Relaxed structures: Al0.1875Ga0.8125N/In0.375Ga0.625N on In0.1Ga0.9N(0001)

Each layer is strained to the substrate's lattice, and an alloy is one quasirandom cell.

Bulk Al0.1875Ga0.8125N, strained in its (0001) plane (Al0.1875Ga0.8125N), relaxed in r2SCAN+rVV10:
{"group": "Cm", "cell": {"a": 11.147, "b": 6.436, "c": 10.211, "beta": 90.0}, "sites": [["Al", "2a", 0.1665, 0, 0.1232], ["Al", "2a", 0.1668, 0.5, 0.1244], ["Al", "2a", 0.3328, 0.5, 0.3722], ["Ga", "2a", 0.1665, 0, 0.6236], ["Ga", "2a", 0.1671, 0.5, 0.6226], ["Ga", "2a", 0.3328, 0, 0.3725], ["Ga", "2a", 0.3331, 0.5, 0.8746], ["Ga", "2a", 0.3333, 0, 0.8744], ["Ga", "4b", 0.0835, 0.2503, 0.8755], ["Ga", "4b", 0.0839, 0.25, 0.3714], ["Ga", "4b", 0.4165, 0.2504, 0.1243], ["Ga", "4b", 0.4165, 0.251, 0.6224], ["N", "2a", 0.1664, 0, 0.8149], ["N", "2a", 0.1666, 0.5, 0.814], ["N", "2a", 0.1667, 0, 0.3086], ["N", "2a", 0.1705, 0.5, 0.3105], ["N", "2a", 0.3295, 0.5, 0.0657], ["N", "2a", 0.3299, 0, 0.0662], ["N", "2a", 0.3331, 0.5, 0.5584], ["N", "2a", 0.3331, 0, 0.5639], ["N", "4b", 0.0835, 0.25, 0.5629], ["N", "4b", 0.0869, 0.2504, 0.0683], ["N", "4b", 0.4148, 0.2555, 0.3158], ["N", "4b", 0.4169, 0.2504, 0.8146]]}

Bulk In0.375Ga0.625N, strained in its (0001) plane (10 Ga, 6 In and 16 N atoms), relaxed in r2SCAN+rVV10:
32
Lattice="6.436 0 0 -3.218 5.5737 0 0 0 10.9842" pbc="T T T"
N -0.021 3.823 0.613
N 1.714 0.887 0.741
N 4.714 0.895 0.8
N 3.215 3.697 0.874
Ga -1.601 4.661 1.419
Ga 1.584 4.65 1.414
Ga 3.204 1.84 1.518
In 0.009 1.876 1.455
N -1.688 4.71 3.364
N 1.691 4.697 3.377
N 3.208 1.845 3.482
N 0.012 1.751 3.551
Ga 4.829 0.921 4.134
Ga 3.231 3.728 4.071
Ga 1.608 0.905 4.174
In -0.008 3.74 4.176
N 3.32 3.677 6.029
N 4.838 1.011 6.081
N 1.605 0.909 6.153
N -0.077 3.668 6.258
Ga 3.233 1.867 6.732
Ga -0.01 1.853 6.833
Ga -1.615 4.624 6.839
In 1.651 4.64 6.901
N 3.221 1.883 8.647
N -0.011 1.958 8.797
N -1.546 4.582 8.784
N 1.534 4.587 8.993
In 1.63 0.933 9.588
Ga -0.028 3.718 9.58
In 4.795 0.965 9.664
In 3.246 3.679 9.719

A superlattice of the two layers (6 Al, 34 Ga, 8 In and 48 N atoms), relaxed in r2SCAN:
96
Lattice="6.436 0 0 -3.218 5.5737 0 0 0 31.7933" pbc="T T T"
N 1.604 0.954 0.647
N 4.809 0.953 0.642
N 3.207 3.672 0.578
N -0.011 3.674 0.799
Al 3.208 1.856 1.23
Al -0.012 1.831 1.258
Ga -1.643 4.641 1.283
Ga 1.621 4.642 1.282
N -0.008 1.832 3.149
N 3.211 1.897 3.144
N -1.664 4.618 3.232
N 1.649 4.618 3.231
Ga 1.605 0.928 3.808
Ga 4.816 0.927 3.808
Ga -0.007 3.696 3.798
Al 3.211 3.698 3.824
N 3.215 3.701 5.72
N 1.608 0.924 5.76
N 4.821 0.924 5.76
N -0.003 3.704 5.758
Ga -0.003 1.849 6.391
Ga 3.215 1.853 6.39
Ga -1.615 4.634 6.381
Ga 1.609 4.634 6.381
N 0.001 1.851 8.346
N 3.219 1.851 8.343
N -1.608 4.643 8.343
N 1.61 4.643 8.343
Ga 1.61 0.927 8.987
Ga 4.828 0.927 8.986
Ga 0.001 3.709 8.977
Ga 3.219 3.71 8.969
N 0.005 3.674 10.935
N 3.222 3.674 10.916
N 1.613 0.968 10.956
N 4.832 0.968 10.955
Al 0.004 1.857 11.544
Al 3.224 1.863 11.53
Ga -1.61 4.638 11.541
Ga 1.62 4.639 11.541
N 0.006 1.864 13.445
N 3.227 1.913 13.423
N -1.643 4.621 13.492
N 1.659 4.623 13.493
Ga 1.638 0.933 14.063
Ga 4.814 0.932 14.071
Ga 0.009 3.733 14.097
Al 3.225 3.707 14.101
N 1.725 0.889 15.996
N 4.736 0.888 16.009
N 3.228 3.709 16.017
N 0.013 3.829 16.045
In 0.017 1.844 16.731
Ga 3.227 1.857 16.719
Ga -1.611 4.666 16.682
Ga 1.635 4.663 16.696
N -1.691 4.72 18.638
N 3.227 1.859 18.722
N 1.722 4.714 18.664
N 0.024 1.759 18.836
Ga 1.626 0.918 19.432
Ga 4.84 0.936 19.41
Ga 3.246 3.731 19.353
In 0.005 3.757 19.423
N 3.325 3.679 21.324
N 1.615 0.917 21.434
N 4.841 1.019 21.372
N -0.072 3.676 21.526
Ga 3.237 1.872 22.023
Ga -0.002 1.862 22.104
Ga -1.607 4.631 22.115
In 1.652 4.645 22.182
N 3.218 1.886 23.952
N -0.008 1.964 24.09
N -1.544 4.588 24.079
N 1.533 4.591 24.29
In 1.627 0.936 24.891
Ga -0.03 3.722 24.872
In 4.798 0.971 24.955
In 3.246 3.686 25.013
N -0.034 3.825 26.914
N 1.7 0.888 27.048
N 4.705 0.897 27.089
N 3.204 3.7 27.168
Ga -1.615 4.66 27.718
Ga 1.572 4.653 27.698
Ga 3.196 1.844 27.804
In -0.008 1.878 27.754
N -1.71 4.706 29.684
N 1.674 4.701 29.674
N 3.198 1.85 29.781
N -0.015 1.753 29.867
Ga 4.804 0.912 30.447
Ga 3.2 3.728 30.38
Ga 1.598 0.915 30.457
In -0.016 3.747 30.479

A superlattice of the two layers (4 Al, 36 Ga, 8 In and 48 N atoms), relaxed in r2SCAN:
96
Lattice="6.436 0 0 -3.218 5.5737 0 0 0 31.7933" pbc="T T T"
N -0.016 1.834 0.559
N 3.208 1.898 0.553
N -1.674 4.616 0.59
N 1.639 4.615 0.756
Ga 1.601 0.921 1.198
Ga 4.81 0.938 1.24
Ga -0.029 3.694 1.221
Al 3.217 3.696 1.249
N 3.224 3.695 3.14
N 1.606 0.919 3.159
N 4.819 0.929 3.185
N -0.016 3.699 3.176
Ga -0.003 1.845 3.808
Ga 3.21 1.849 3.808
Ga -1.618 4.634 3.802
Ga 1.608 4.63 3.779
N 1.609 4.639 5.744
N 0.001 1.847 5.757
N 3.215 1.849 5.755
N -1.611 4.642 5.757
Ga 1.609 0.924 6.397
Ga 4.826 0.922 6.388
Ga 0.002 3.709 6.379
Ga 3.215 3.708 6.379
N 0.004 3.674 8.333
N 3.221 3.672 8.327
N 1.614 0.966 8.358
N 4.829 0.965 8.353
Al 0.003 1.855 8.932
Al 3.223 1.857 8.935
Ga -1.607 4.638 8.944
Ga 1.615 4.64 8.944
N 0.006 1.861 10.821
N 3.227 1.903 10.828
N -1.636 4.623 10.896
N 1.651 4.625 10.896
Ga 1.622 0.94 11.467
Ga 4.829 0.939 11.475
Ga 0.008 3.711 11.499
Al 3.225 3.706 11.481
N 1.628 0.94 13.412
N 4.828 0.939 13.424
N 3.227 3.706 13.375
N 0.011 3.717 13.46
Ga -1.622 4.659 14.036
Ga 1.642 4.656 14.047
Ga 0.014 1.839 14.05
Ga 3.224 1.865 14.075
N 0.02 1.75 15.983
N 3.223 1.859 16.048
N -1.693 4.714 15.973
N 1.721 4.706 15.997
Ga 1.606 0.925 16.703
Ga 4.853 0.942 16.676
In 0.003 3.718 16.689
Ga 3.245 3.729 16.672
N 4.854 1.035 18.636
N 3.326 3.684 18.625
N 1.607 0.929 18.704
N -0.071 3.675 18.794
Ga 3.24 1.873 19.293
Ga 0 1.87 19.395
Ga -1.602 4.639 19.385
In 1.646 4.659 19.444
N 3.227 1.88 21.221
N -1.536 4.591 21.347
N -0.006 1.967 21.372
N 1.538 4.594 21.552
Ga -0.023 3.728 22.145
In 1.632 0.936 22.156
In 4.803 0.968 22.233
In 3.251 3.686 22.269
N -0.022 3.828 24.18
N 1.709 0.889 24.305
N 4.715 0.897 24.365
N 3.212 3.702 24.428
In 0.007 1.881 25.016
Ga -1.605 4.662 24.975
Ga 1.582 4.652 24.972
Ga 3.201 1.845 25.063
N -1.698 4.709 26.934
N 3.198 1.847 27.036
N 1.68 4.695 26.954
N 0.003 1.752 27.125
Ga 3.223 3.722 27.629
Ga 1.607 0.909 27.728
Ga 4.812 0.926 27.688
In -0.023 3.74 27.75
N 4.813 1.022 29.648
N 3.314 3.66 29.6
N 1.609 0.911 29.722
N -0.097 3.665 29.852
Ga 3.22 1.865 30.347
Ga -0.017 1.832 30.383
Ga -1.641 4.634 30.41
In 1.647 4.647 30.431
